Relaxed structures from a DFT study of these cases:
- a 2-atom Co cluster on bare RuO2(110)
- a single Co adatom on bare RuO2(110)
- a 3-atom Co cluster on bare RuO2(110)
- a 4-atom Co cluster on bare RuO2(110)
- a 5-atom Co cluster on bare RuO2(110)
- a 6-atom Co cluster on bare RuO2(110)

They can include metastable forms and reference structures, such as a clean host or a free molecule. Learned potentials proposed many of the starting structures, and made any amorphous part.

A slab (Co3O72Ru36, net moment 10.7 μB), relaxed in PBEsol with the first 36 atoms held:
111
Lattice="11.253 0 0 -4.1649 10.4539 0 0 0 27.3" pbc="T T F"
O 0 0 2
O 8.684 1.742 2
O 6.114 3.484 2
O 3.544 5.227 2
O 0.975 6.969 2
O -1.595 8.711 2
O 2.367 0.725 3.229
Ru 4.342 0.871 3.229
Ru 9.968 0.871 3.229
O 6.316 1.017 3.229
O -0.202 2.467 3.229
Ru 1.772 2.613 3.229
Ru 7.399 2.613 3.229
O 3.747 2.759 3.229
O 8.481 4.21 3.229
Ru -0.797 4.356 3.229
Ru 4.829 4.356 3.229
O 1.177 4.502 3.229
O 5.912 5.952 3.229
Ru 2.259 6.098 3.229
Ru 7.886 6.098 3.229
O -1.393 6.244 3.229
O 3.342 7.694 3.229
Ru -0.31 7.84 3.229
Ru 5.316 7.84 3.229
O 7.291 7.986 3.229
O 0.772 9.437 3.229
Ru -2.88 9.582 3.229
Ru 2.747 9.582 3.229
O 4.721 9.728 3.229
O 0 0 4.457
O 8.684 1.742 4.457
O 6.114 3.484 4.457
O 3.544 5.227 4.457
O 0.975 6.969 4.457
O -1.595 8.711 4.457
O 4.337 0.874 5.107
O 1.77 2.615 5.109
O -0.796 4.355 5.11
O 7.893 6.093 5.111
O 5.322 7.836 5.107
O 2.738 9.588 5.102
Ru 5.621 0.004 6.305
Ru 3.055 1.744 6.318
Ru 0.487 3.485 6.315
Ru -2.079 5.224 6.322
Ru 6.604 6.967 6.314
Ru 4.033 8.71 6.302
O 1.967 0.139 6.375
O 6.718 1.605 6.378
Ru 8.688 1.74 6.405
O -0.599 1.88 6.373
O 4.143 3.348 6.375
Ru 6.111 3.484 6.4
O 8.081 3.618 6.385
O 1.576 5.088 6.373
Ru 3.545 5.229 6.396
O 5.515 5.364 6.375
O -0.991 6.834 6.385
Ru 0.979 6.966 6.406
O 2.946 7.108 6.37
O 7.69 8.572 6.375
Ru -1.595 8.714 6.4
O 0.374 8.845 6.378
O 5.119 10.314 6.37
Ru 7.086 10.452 6.396
O 4.333 0.877 7.536
O 1.772 2.614 7.537
O -0.79 4.351 7.544
O 7.895 6.092 7.533
O 5.312 7.843 7.524
O 2.743 9.586 7.502
O 11.242 0.001 8.316
O 8.697 1.75 8.335
O 6.115 3.458 8.326
O 3.54 5.237 8.316
O 0.972 6.954 8.335
O -1.569 8.721 8.326
Ru 4.326 0.882 9.412
Ru 1.763 2.62 9.401
Ru -0.767 4.335 9.421
Ru 7.919 6.076 9.407
Ru 5.257 7.881 9.45
Ru 2.713 9.606 9.358
O 6.281 1.007 9.547
O 5.947 5.944 9.517
O 3.315 7.751 9.516
O 7.312 7.957 9.517
O 0.768 9.473 9.547
O 4.659 9.733 9.516
O 2.37 0.766 9.564
Ru 9.98 0.844 9.622
O -0.176 2.461 9.598
Ru 7.405 2.617 9.604
O 3.709 2.742 9.564
O 8.528 4.224 9.552
Ru 4.801 4.325 9.585
O 1.193 4.48 9.598
Ru 2.289 6.098 9.622
O -1.388 6.195 9.552
Ru -0.311 7.834 9.604
Ru -2.862 9.62 9.585
O 8.685 1.737 10.661
O 6.119 3.484 10.683
O 0.98 6.97 10.661
O -1.592 8.707 10.683
O 3.627 5.355 10.939
O 7 10.329 10.939
Co 5.16 6.331 11.271
Co 6.661 8.545 11.27
Co 5.956 7.407 12.951

A slab (Co3O72Ru36, net moment 9.2 μB), relaxed in PBEsol with the first 36 atoms held:
111
Lattice="11.253 0 0 -4.1649 10.4539 0 0 0 27.3" pbc="T T F"
O 0 0 2
O 8.684 1.742 2
O 6.114 3.484 2
O 3.544 5.227 2
O 0.975 6.969 2
O -1.595 8.711 2
O 2.367 0.725 3.229
Ru 4.342 0.871 3.229
Ru 9.968 0.871 3.229
O 6.316 1.017 3.229
O -0.202 2.467 3.229
Ru 1.772 2.613 3.229
Ru 7.399 2.613 3.229
O 3.747 2.759 3.229
O 8.481 4.21 3.229
Ru -0.797 4.356 3.229
Ru 4.829 4.356 3.229
O 1.177 4.502 3.229
O 5.912 5.952 3.229
Ru 2.259 6.098 3.229
Ru 7.886 6.098 3.229
O -1.393 6.244 3.229
O 3.342 7.694 3.229
Ru -0.31 7.84 3.229
Ru 5.316 7.84 3.229
O 7.291 7.986 3.229
O 0.772 9.437 3.229
Ru -2.88 9.582 3.229
Ru 2.747 9.582 3.229
O 4.721 9.728 3.229
O 0 0 4.457
O 8.684 1.742 4.457
O 6.114 3.484 4.457
O 3.544 5.227 4.457
O 0.975 6.969 4.457
O -1.595 8.711 4.457
O 4.341 0.867 5.109
O 1.771 2.609 5.108
O -0.8 4.352 5.107
O 7.887 6.099 5.107
O 5.312 7.837 5.111
O 2.747 9.584 5.109
Ru 3.056 1.736 6.314
Ru 0.484 3.48 6.313
Ru -2.082 5.226 6.314
Ru 6.598 6.968 6.318
Ru 4.03 8.71 6.321
Ru 1.462 10.453 6.319
O 1.969 0.131 6.381
O 6.713 1.605 6.373
Ru 8.677 1.743 6.407
O -0.608 1.878 6.382
O 4.144 3.343 6.365
Ru 6.111 3.486 6.397
O 8.08 3.623 6.378
O 1.572 5.087 6.365
Ru 3.542 5.224 6.371
O 5.512 5.364 6.367
O -0.993 6.83 6.37
Ru 0.977 6.968 6.395
O 2.943 7.106 6.366
O 7.689 8.572 6.38
Ru -1.593 8.706 6.407
O 0.375 8.847 6.377
O 5.117 10.316 6.382
Ru 7.087 10.452 6.399
O 4.341 0.871 7.534
O 1.772 2.612 7.523
O -0.797 4.354 7.53
O 7.896 6.107 7.526
O 5.308 7.83 7.532
O 2.75 9.589 7.537
O 0 -0.001 8.321
O 6.136 3.462 8.325
O 3.53 5.213 8.296
O 0.945 6.986 8.323
O 8.676 1.743 8.354
O -1.59 8.71 8.353
Ru 4.338 0.878 9.404
Ru 1.767 2.602 9.388
Ru -0.794 4.349 9.4
Ru 7.915 6.097 9.391
Ru 5.35 7.873 9.443
Ru 2.741 9.606 9.405
O 3.718 2.751 9.534
O 8.502 4.233 9.549
Ru 4.791 4.369 9.532
O 1.17 4.465 9.523
O 5.966 5.964 9.483
Ru 2.265 6.054 9.526
O 3.339 7.733 9.525
O 2.384 0.75 9.558
Ru 9.979 0.868 9.625
O 6.295 1.011 9.561
O -0.185 2.488 9.553
Ru 7.398 2.618 9.613
O -1.388 6.22 9.561
Ru -0.308 7.845 9.613
O 7.289 7.965 9.579
O 0.789 9.468 9.556
Ru -2.885 9.595 9.624
O 4.705 9.713 9.586
O 8.697 1.756 10.679
O -1.588 8.73 10.678
O 7.087 10.452 10.746
O 6.077 3.519 10.888
O 0.993 6.94 10.89
Co 4.268 6.376 10.963
Co 4.936 4.413 11.922
Co 2.223 6.204 11.935
O 3.769 5.585 12.636

A slab (Co3O72Ru36, net moment 2.3 μB), relaxed in r2SCAN+rVV10 with the first 36 atoms held:
111
Lattice="11.253 0 0 -4.1649 10.4539 0 0 0 27.3" pbc="T T F"
O 0 0 2
O 8.684 1.742 2
O 6.114 3.484 2
O 3.544 5.227 2
O 0.975 6.969 2
O -1.595 8.711 2
O 2.367 0.725 3.229
Ru 4.342 0.871 3.229
Ru 9.968 0.871 3.229
O 6.316 1.017 3.229
O -0.202 2.467 3.229
Ru 1.772 2.613 3.229
Ru 7.399 2.613 3.229
O 3.747 2.759 3.229
O 8.481 4.21 3.229
Ru -0.797 4.356 3.229
Ru 4.829 4.356 3.229
O 1.177 4.502 3.229
O 5.912 5.952 3.229
Ru 2.259 6.098 3.229
Ru 7.886 6.098 3.229
O -1.393 6.244 3.229
O 3.342 7.694 3.229
Ru -0.31 7.84 3.229
Ru 5.316 7.84 3.229
O 7.291 7.986 3.229
O 0.772 9.437 3.229
Ru -2.88 9.582 3.229
Ru 2.747 9.582 3.229
O 4.721 9.728 3.229
O 0 0 4.457
O 8.684 1.742 4.457
O 6.114 3.484 4.457
O 3.544 5.227 4.457
O 0.975 6.969 4.457
O -1.595 8.711 4.457
O 4.345 0.875 5.103
O 1.777 2.615 5.102
O -0.79 4.356 5.102
O 7.883 6.094 5.095
O 5.309 7.845 5.098
O 2.743 9.584 5.102
Ru 5.627 0.001 6.333
Ru 3.057 1.742 6.33
Ru 0.49 3.487 6.332
Ru -2.083 5.236 6.323
Ru 6.603 6.96 6.317
Ru 4.026 8.713 6.325
O 1.972 0.149 6.367
O 6.713 1.595 6.387
Ru 8.689 1.741 6.417
O -0.592 1.888 6.382
O 4.139 3.337 6.39
Ru 6.116 3.484 6.424
O 8.094 3.629 6.379
O 1.571 5.084 6.397
Ru 3.546 5.224 6.429
O 5.518 5.369 6.38
O -1.001 6.83 6.372
Ru 0.975 6.973 6.417
O 2.952 7.112 6.388
O 7.681 8.563 6.367
Ru -1.599 8.715 6.403
O 0.378 8.861 6.38
O 5.117 10.305 6.378
Ru -4.163 10.451 6.41
O -0.801 4.356 7.547
O 7.872 6.096 7.538
O 4.341 0.865 7.578
O 1.775 2.598 7.581
O 5.313 7.843 7.55
O 2.741 9.583 7.58
O 8.699 1.701 8.35
O 6.112 3.474 8.346
O 0.999 6.987 8.342
O -1.61 8.754 8.327
O 3.555 5.207 8.382
O -4.144 10.453 8.35
Ru 4.346 0.864 9.431
Ru 1.816 2.58 9.439
Ru -0.755 4.277 9.443
O -1.363 6.229 9.388
Ru 5.281 7.826 9.4
Ru 2.742 9.573 9.438
O 8.514 4.173 9.546
Ru 7.877 6.104 9.477
O 6.299 0.998 9.631
Ru 7.401 2.566 9.604
O 1.198 4.442 9.58
O 5.897 5.982 9.566
O 3.317 7.696 9.633
Ru -0.308 7.878 9.551
O 7.246 7.969 9.603
O 4.696 9.692 9.636
O 2.4 0.705 9.668
Ru 9.982 0.838 9.688
O -0.152 2.443 9.663
O 3.784 2.729 9.691
Ru 4.869 4.361 9.677
Ru 2.248 6.065 9.653
O 0.775 9.446 9.654
Ru -2.896 9.574 9.659
O 8.712 1.721 10.771
O 3.556 5.219 10.756
O 7.082 10.409 10.816
O 6.329 3.692 10.918
O 0.817 6.808 10.878
O -1.732 8.554 10.904
Co -0.762 5.883 11.325
Co 7.846 4.768 11.425
Co -2.663 7.093 11.691

A slab (Co3O72Ru36, net moment 2.5 μB), relaxed in RPBE with the first 36 atoms held:
111
Lattice="11.253 0 0 -4.1649 10.4539 0 0 0 27.3" pbc="T T F"
O 0 0 2
O 8.684 1.742 2
O 6.114 3.484 2
O 3.544 5.227 2
O 0.975 6.969 2
O -1.595 8.711 2
O 2.367 0.725 3.229
Ru 4.342 0.871 3.229
Ru 9.968 0.871 3.229
O 6.316 1.017 3.229
O -0.202 2.467 3.229
Ru 1.772 2.613 3.229
Ru 7.399 2.613 3.229
O 3.747 2.759 3.229
O 8.481 4.21 3.229
Ru -0.797 4.356 3.229
Ru 4.829 4.356 3.229
O 1.177 4.502 3.229
O 5.912 5.952 3.229
Ru 2.259 6.098 3.229
Ru 7.886 6.098 3.229
O -1.393 6.244 3.229
O 3.342 7.694 3.229
Ru -0.31 7.84 3.229
Ru 5.316 7.84 3.229
O 7.291 7.986 3.229
O 0.772 9.437 3.229
Ru -2.88 9.582 3.229
Ru 2.747 9.582 3.229
O 4.721 9.728 3.229
O 0 0 4.457
O 8.684 1.742 4.457
O 6.114 3.484 4.457
O 3.544 5.227 4.457
O 0.975 6.969 4.457
O -1.595 8.711 4.457
O 4.343 0.872 5.147
O 1.78 2.614 5.146
O -0.782 4.363 5.148
O 7.893 6.104 5.141
O 5.309 7.853 5.143
O 2.743 9.586 5.148
Ru 5.627 0.003 6.402
O 1.972 0.147 6.429
O 6.711 1.606 6.446
Ru 3.059 1.744 6.388
O -0.6 1.887 6.448
O 4.145 3.345 6.446
Ru 0.494 3.488 6.398
O 8.091 3.632 6.428
Ru -2.08 5.234 6.387
O 5.52 5.375 6.424
Ru 6.61 6.97 6.382
O 7.686 8.575 6.441
Ru 4.025 8.718 6.388
O 0.377 8.857 6.444
Ru 0.004 0.006 6.479
Ru 8.681 1.749 6.476
Ru 6.116 3.492 6.453
O 1.581 5.093 6.479
Ru 3.555 5.227 6.489
O -0.993 6.832 6.452
Ru 0.977 6.976 6.494
O 2.947 7.109 6.459
Ru -1.596 8.718 6.454
O 5.12 10.321 6.459
O -0.794 4.341 7.638
O 7.873 6.1 7.644
O 5.311 7.842 7.627
O 4.34 0.864 7.669
O 1.782 2.6 7.666
O 2.734 9.591 7.675
O 8.681 1.741 8.448
O 6.128 3.506 8.411
O -1.593 8.759 8.415
O 0.025 0.037 8.457
O 3.594 5.22 8.476
O 1.005 7.001 8.48
Ru 5.293 7.866 9.514
Ru 4.347 0.889 9.56
Ru 1.842 2.596 9.573
Ru -0.749 4.318 9.584
O -1.363 6.245 9.552
Ru 7.888 6.158 9.632
Ru 2.737 9.603 9.584
O 6.288 1.02 9.737
O 8.512 4.226 9.713
O 1.221 4.449 9.682
O 5.925 6.024 9.718
Ru -0.335 7.91 9.73
O 7.246 8.006 9.66
O 4.692 9.725 9.707
O 2.41 0.722 9.84
Ru 9.967 0.893 9.767
O -0.138 2.489 9.771
Ru 7.35 2.637 9.763
O 3.809 2.749 9.806
Ru 4.944 4.36 9.827
Ru 2.298 6.066 9.768
O 3.335 7.727 9.758
O 0.778 9.472 9.795
Ru -2.867 9.568 9.791
O 8.663 1.764 10.873
O 3.602 5.215 10.874
O 7.072 10.43 10.87
O 0.873 6.835 11.017
O 6.355 3.719 11.205
O -1.777 8.53 11.15
Co -0.709 5.921 11.48
Co 7.981 4.774 11.622
Co -2.576 7.001 11.967

A slab (Co3O72Ru36, net moment 2.7 μB), relaxed in r2SCAN+rVV10 with the first 36 atoms held:
111
Lattice="11.253 0 0 -4.1649 10.4539 0 0 0 27.3" pbc="T T F"
O 0 0 2
O 8.684 1.742 2
O 6.114 3.484 2
O 3.544 5.227 2
O 0.975 6.969 2
O -1.595 8.711 2
O 2.367 0.725 3.229
Ru 4.342 0.871 3.229
Ru 9.968 0.871 3.229
O 6.316 1.017 3.229
O -0.202 2.467 3.229
Ru 1.772 2.613 3.229
Ru 7.399 2.613 3.229
O 3.747 2.759 3.229
O 8.481 4.21 3.229
Ru -0.797 4.356 3.229
Ru 4.829 4.356 3.229
O 1.177 4.502 3.229
O 5.912 5.952 3.229
Ru 2.259 6.098 3.229
Ru 7.886 6.098 3.229
O -1.393 6.244 3.229
O 3.342 7.694 3.229
Ru -0.31 7.84 3.229
Ru 5.316 7.84 3.229
O 7.291 7.986 3.229
O 0.772 9.437 3.229
Ru -2.88 9.582 3.229
Ru 2.747 9.582 3.229
O 4.721 9.728 3.229
O 0 0 4.457
O 8.684 1.742 4.457
O 6.114 3.484 4.457
O 3.544 5.227 4.457
O 0.975 6.969 4.457
O -1.595 8.711 4.457
O 4.337 0.875 5.1
O 1.77 2.615 5.102
O -0.797 4.355 5.105
O 7.889 6.096 5.105
O 5.321 7.837 5.099
O 2.743 9.585 5.095
Ru 5.623 0.003 6.318
Ru 3.055 1.744 6.333
Ru 0.487 3.485 6.327
Ru -2.082 5.227 6.338
Ru 6.6 6.97 6.332
Ru 4.037 8.707 6.319
Ru -0.001 0.001 6.424
O 1.974 0.146 6.387
O 6.712 1.594 6.376
Ru 8.687 1.74 6.411
O -0.594 1.889 6.377
O 4.139 3.339 6.387
Ru 6.116 3.482 6.41
O 8.089 3.629 6.386
O 1.57 5.08 6.377
Ru 3.543 5.228 6.424
O 5.519 5.371 6.386
O -0.998 6.823 6.386
Ru 0.978 6.967 6.411
O 2.952 7.114 6.376
O 7.685 8.566 6.387
Ru -1.592 8.71 6.411
O 0.382 8.855 6.376
O 5.116 10.306 6.376
O 5.316 7.841 7.55
O 2.741 9.586 7.54
O 4.338 0.874 7.571
O 1.771 2.614 7.574
O -0.791 4.351 7.581
O 7.888 6.097 7.576
O 8.704 1.741 8.35
O 6.126 3.457 8.343
O 0.983 6.951 8.35
O -1.565 8.711 8.343
O 11.24 0.018 8.353
O 3.522 5.232 8.353
Ru 4.337 0.874 9.429
Ru 1.761 2.621 9.428
Ru -0.768 4.335 9.438
Ru 7.927 6.07 9.434
Ru 2.711 9.607 9.388
Ru 5.264 7.876 9.469
O 2.372 0.755 9.606
O 6.294 1.012 9.624
O 3.721 2.744 9.606
O 8.527 4.213 9.624
Ru 4.83 4.297 9.579
O 5.933 5.934 9.58
O -1.379 6.199 9.624
O 3.311 7.75 9.558
O 7.316 7.972 9.58
O 0.769 9.459 9.624
Ru -2.825 9.603 9.58
O 4.658 9.736 9.558
Ru 9.937 0.866 9.653
O -0.188 2.46 9.678
Ru 7.418 2.609 9.691
O 1.189 4.491 9.678
Ru 2.252 6.129 9.653
Ru -0.299 7.824 9.691
O 8.664 1.723 10.815
O 6.143 3.462 10.779
O 0.985 6.994 10.815
O -1.563 8.693 10.779
O 3.635 5.375 10.883
O 6.984 10.314 10.883
Co 5.141 6.359 11.376
Co 6.628 8.552 11.376
Co 5.954 7.407 13.147

A slab (Co3O72Ru36, net moment 2.5 μB), relaxed in RPBE with the first 36 atoms held:
111
Lattice="11.253 0 0 -4.1649 10.4539 0 0 0 27.3" pbc="T T F"
O 0 0 2
O 8.684 1.742 2
O 6.114 3.484 2
O 3.544 5.227 2
O 0.975 6.969 2
O -1.595 8.711 2
O 2.367 0.725 3.229
Ru 4.342 0.871 3.229
Ru 9.968 0.871 3.229
O 6.316 1.017 3.229
O -0.202 2.467 3.229
Ru 1.772 2.613 3.229
Ru 7.399 2.613 3.229
O 3.747 2.759 3.229
O 8.481 4.21 3.229
Ru -0.797 4.356 3.229
Ru 4.829 4.356 3.229
O 1.177 4.502 3.229
O 5.912 5.952 3.229
Ru 2.259 6.098 3.229
Ru 7.886 6.098 3.229
O -1.393 6.244 3.229
O 3.342 7.694 3.229
Ru -0.31 7.84 3.229
Ru 5.316 7.84 3.229
O 7.291 7.986 3.229
O 0.772 9.437 3.229
Ru -2.88 9.582 3.229
Ru 2.747 9.582 3.229
O 4.721 9.728 3.229
O 0 0 4.457
O 8.684 1.742 4.457
O 6.114 3.484 4.457
O 3.544 5.227 4.457
O 0.975 6.969 4.457
O -1.595 8.711 4.457
O 4.339 0.873 5.144
O 1.769 2.615 5.145
O -0.8 4.358 5.149
O 5.322 7.836 5.146
O 2.741 9.586 5.142
O 7.891 6.095 5.152
Ru 5.622 0.003 6.381
O 1.97 0.142 6.439
O 6.716 1.603 6.449
Ru 3.056 1.743 6.391
O -0.598 1.885 6.436
O 4.141 3.344 6.439
Ru 0.484 3.487 6.387
O 1.572 5.085 6.436
Ru -2.081 5.226 6.405
O 5.518 5.368 6.439
Ru 6.6 6.97 6.398
O 2.948 7.112 6.436
O 7.687 8.568 6.439
Ru 4.039 8.706 6.386
O 0.375 8.848 6.449
O 5.117 10.31 6.436
Ru 11.251 -0.001 6.46
Ru 8.688 1.739 6.481
Ru 6.111 3.485 6.476
O 8.083 3.621 6.458
Ru 3.544 5.229 6.46
O -0.993 6.832 6.458
Ru 0.979 6.966 6.481
Ru -1.597 8.714 6.476
O 2.746 9.583 7.624
O 4.332 0.878 7.657
O 1.771 2.614 7.654
O -0.789 4.35 7.67
O 7.889 6.096 7.665
O 5.316 7.841 7.664
O 3.543 5.234 8.42
O 7.082 10.452 8.42
O 8.702 1.746 8.458
O 6.109 3.47 8.451
O 0.978 6.95 8.458
O -1.584 8.721 8.451
Ru 1.761 2.621 9.544
Ru 2.72 9.6 9.508
Ru 4.327 0.881 9.565
Ru -0.762 4.332 9.578
Ru 7.915 6.078 9.569
Ru 5.272 7.87 9.643
O 2.366 0.767 9.723
O 6.288 1.006 9.716
O 3.707 2.744 9.723
O 8.526 4.222 9.72
O -1.388 6.197 9.719
O 3.324 7.743 9.692
O 0.772 9.467 9.716
O 4.669 9.727 9.692
Ru 9.995 0.825 9.801
O -0.173 2.451 9.793
Ru 7.406 2.615 9.768
Ru 4.784 4.339 9.76
O 1.203 4.48 9.793
O 5.938 5.946 9.757
Ru 2.312 6.09 9.801
Ru -0.309 7.833 9.768
O 7.306 7.963 9.757
Ru -2.881 9.63 9.76
O 8.691 1.725 10.867
O 6.098 3.474 10.877
O 0.993 6.968 10.867
O -1.591 8.73 10.877
O 3.626 5.354 11.196
O 7 10.331 11.196
Co 5.151 6.367 11.623
Co 6.624 8.539 11.624
Co 6.031 7.356 13.406

A slab (Co4O72Ru36, net moment 10.7 μB), relaxed in PBEsol with the first 36 atoms held:
112
Lattice="11.253 0 0 -4.1649 10.4539 0 0 0 27.3" pbc="T T F"
O 0 0 2
O 8.684 1.742 2
O 6.114 3.484 2
O 3.544 5.227 2
O 0.975 6.969 2
O -1.595 8.711 2
O 2.367 0.725 3.229
Ru 4.342 0.871 3.229
Ru 9.968 0.871 3.229
O 6.316 1.017 3.229
O -0.202 2.467 3.229
Ru 1.772 2.613 3.229
Ru 7.399 2.613 3.229
O 3.747 2.759 3.229
O 8.481 4.21 3.229
Ru -0.797 4.356 3.229
Ru 4.829 4.356 3.229
O 1.177 4.502 3.229
O 5.912 5.952 3.229
Ru 2.259 6.098 3.229
Ru 7.886 6.098 3.229
O -1.393 6.244 3.229
O 3.342 7.694 3.229
Ru -0.31 7.84 3.229
Ru 5.316 7.84 3.229
O 7.291 7.986 3.229
O 0.772 9.437 3.229
Ru -2.88 9.582 3.229
Ru 2.747 9.582 3.229
O 4.721 9.728 3.229
O 0 0 4.457
O 8.684 1.742 4.457
O 6.114 3.484 4.457
O 3.544 5.227 4.457
O 0.975 6.969 4.457
O -1.595 8.711 4.457
O 4.334 0.874 5.101
O 1.756 2.627 5.104
O -0.803 4.362 5.111
O 7.891 6.092 5.111
O 5.332 7.825 5.105
O 2.754 9.578 5.101
Ru 5.627 0 6.296
Ru 3.051 1.746 6.3
Ru 0.478 3.494 6.315
Ru -2.082 5.227 6.33
Ru 6.611 6.96 6.315
Ru 4.038 8.707 6.301
Ru 0 0 6.402
O 1.969 0.139 6.367
O 6.714 1.602 6.367
Ru 8.683 1.74 6.393
O -0.601 1.88 6.374
O 4.148 3.346 6.38
Ru 6.116 3.482 6.405
O 8.084 3.621 6.382
O 1.575 5.093 6.38
Ru 3.545 5.227 6.409
O 5.514 5.361 6.381
O -0.995 6.833 6.381
Ru 0.973 6.971 6.405
O 2.941 7.107 6.378
O 7.69 8.574 6.374
Ru -1.594 8.714 6.393
O 0.375 8.852 6.365
O 5.12 10.315 6.366
O 4.327 0.878 7.494
O 1.759 2.623 7.517
O 5.329 7.83 7.517
O 2.761 9.575 7.495
O -0.808 4.365 7.56
O 7.896 6.088 7.56
O 0 0 8.34
O 8.702 1.742 8.319
O 6.109 3.495 8.344
O 0.979 6.958 8.344
O -1.614 8.71 8.319
O 3.545 5.227 8.354
Ru 4.272 0.872 9.42
O 6.284 1.021 9.401
Ru 1.717 2.658 9.381
Ru -0.806 4.377 9.432
Ru 7.894 6.077 9.432
Ru 5.371 7.796 9.381
O 0.805 9.432 9.401
Ru 2.816 9.582 9.421
O 2.319 0.791 9.51
O 3.663 2.74 9.522
O 3.425 7.713 9.522
O 4.77 9.663 9.509
Ru 9.961 0.858 9.604
O -0.234 2.51 9.607
Ru 7.424 2.611 9.57
O 8.494 4.206 9.611
Ru 4.803 4.31 9.624
O 1.145 4.533 9.615
O 5.944 5.92 9.614
Ru 2.286 6.143 9.623
O -1.406 6.248 9.61
Ru -0.336 7.843 9.57
O 7.322 7.944 9.608
Ru -2.872 9.596 9.603
O 0 0 10.669
O 3.544 5.227 10.683
O 5.951 3.188 10.841
O 1.137 7.265 10.84
O 8.51 1.454 10.873
O -1.422 9 10.873
Co 5.647 1.395 11.335
Co 1.443 9.058 11.336
Co 7.424 0.149 11.6
Co -0.334 10.305 11.6

A slab (Co4O72Ru36, net moment 10.9 μB), relaxed in PBEsol with the first 36 atoms held:
112
Lattice="11.253 0 0 -4.1649 10.4539 0 0 0 27.3" pbc="T T F"
O 0 0 2
O 8.684 1.742 2
O 6.114 3.484 2
O 3.544 5.227 2
O 0.975 6.969 2
O -1.595 8.711 2
O 2.367 0.725 3.229
Ru 4.342 0.871 3.229
Ru 9.968 0.871 3.229
O 6.316 1.017 3.229
O -0.202 2.467 3.229
Ru 1.772 2.613 3.229
Ru 7.399 2.613 3.229
O 3.747 2.759 3.229
O 8.481 4.21 3.229
Ru -0.797 4.356 3.229
Ru 4.829 4.356 3.229
O 1.177 4.502 3.229
O 5.912 5.952 3.229
Ru 2.259 6.098 3.229
Ru 7.886 6.098 3.229
O -1.393 6.244 3.229
O 3.342 7.694 3.229
Ru -0.31 7.84 3.229
Ru 5.316 7.84 3.229
O 7.291 7.986 3.229
O 0.772 9.437 3.229
Ru -2.88 9.582 3.229
Ru 2.747 9.582 3.229
O 4.721 9.728 3.229
O 0 0 4.457
O 8.684 1.742 4.457
O 6.114 3.484 4.457
O 3.544 5.227 4.457
O 0.975 6.969 4.457
O -1.595 8.711 4.457
O 4.337 0.875 5.11
O 1.774 2.612 5.111
O -0.79 4.349 5.108
O 7.888 6.086 5.108
O 5.313 7.834 5.104
O 2.733 9.588 5.105
Ru 5.619 0.005 6.313
Ru 3.055 1.742 6.326
Ru 0.49 3.482 6.317
Ru -2.079 5.22 6.314
Ru 6.598 6.965 6.309
Ru 4.027 8.707 6.303
O 1.964 0.139 6.376
O 6.718 1.604 6.382
Ru 8.688 1.735 6.407
O -0.599 1.878 6.377
O 4.144 3.346 6.378
Ru 6.113 3.483 6.405
O 8.082 3.616 6.393
O 1.573 5.089 6.368
Ru 3.542 5.226 6.391
O 5.511 5.362 6.377
O -0.999 6.833 6.374
Ru 0.97 6.968 6.398
O 2.94 7.104 6.375
O 7.687 8.57 6.367
Ru -1.6 8.714 6.395
O 0.371 8.848 6.375
O 5.117 10.31 6.365
Ru 7.083 10.45 6.391
O 1.778 2.615 7.549
O -0.783 4.354 7.54
O 7.9 6.101 7.514
O 5.307 7.847 7.513
O 2.741 9.587 7.514
O 4.332 0.877 7.552
O 8.705 1.715 8.35
O 6.114 3.456 8.344
O 3.51 5.214 8.318
O 0.945 6.958 8.327
O -1.576 8.727 8.325
O 7.077 10.44 8.315
Ru 4.33 0.881 9.427
Ru 1.769 2.608 9.415
Ru -0.752 4.308 9.412
O 5.936 5.941 9.375
Ru 7.958 6.067 9.416
Ru 5.268 7.84 9.44
Ru 2.715 9.61 9.374
O 8.557 4.197 9.522
O 3.311 7.742 9.521
O 7.299 7.95 9.498
O 4.659 9.703 9.538
O 2.371 0.757 9.584
Ru 9.978 0.802 9.639
O 6.285 1.024 9.582
O -0.168 2.43 9.616
Ru 7.438 2.61 9.602
O 3.725 2.746 9.599
Ru 4.787 4.333 9.554
O 1.196 4.473 9.609
Ru 2.247 6.107 9.595
O -1.38 6.183 9.59
Ru -0.319 7.841 9.607
O 0.771 9.475 9.56
Ru -2.872 9.614 9.584
O 8.699 1.716 10.672
O 0.979 6.995 10.683
O -1.61 8.702 10.686
O 6.223 3.638 10.823
O 3.645 5.442 10.863
O 6.946 10.19 10.942
Co 6.456 5.433 11.21
Co 6.719 8.353 11.293
Co 4.638 6.802 11.58
Co 6.367 6.905 12.919
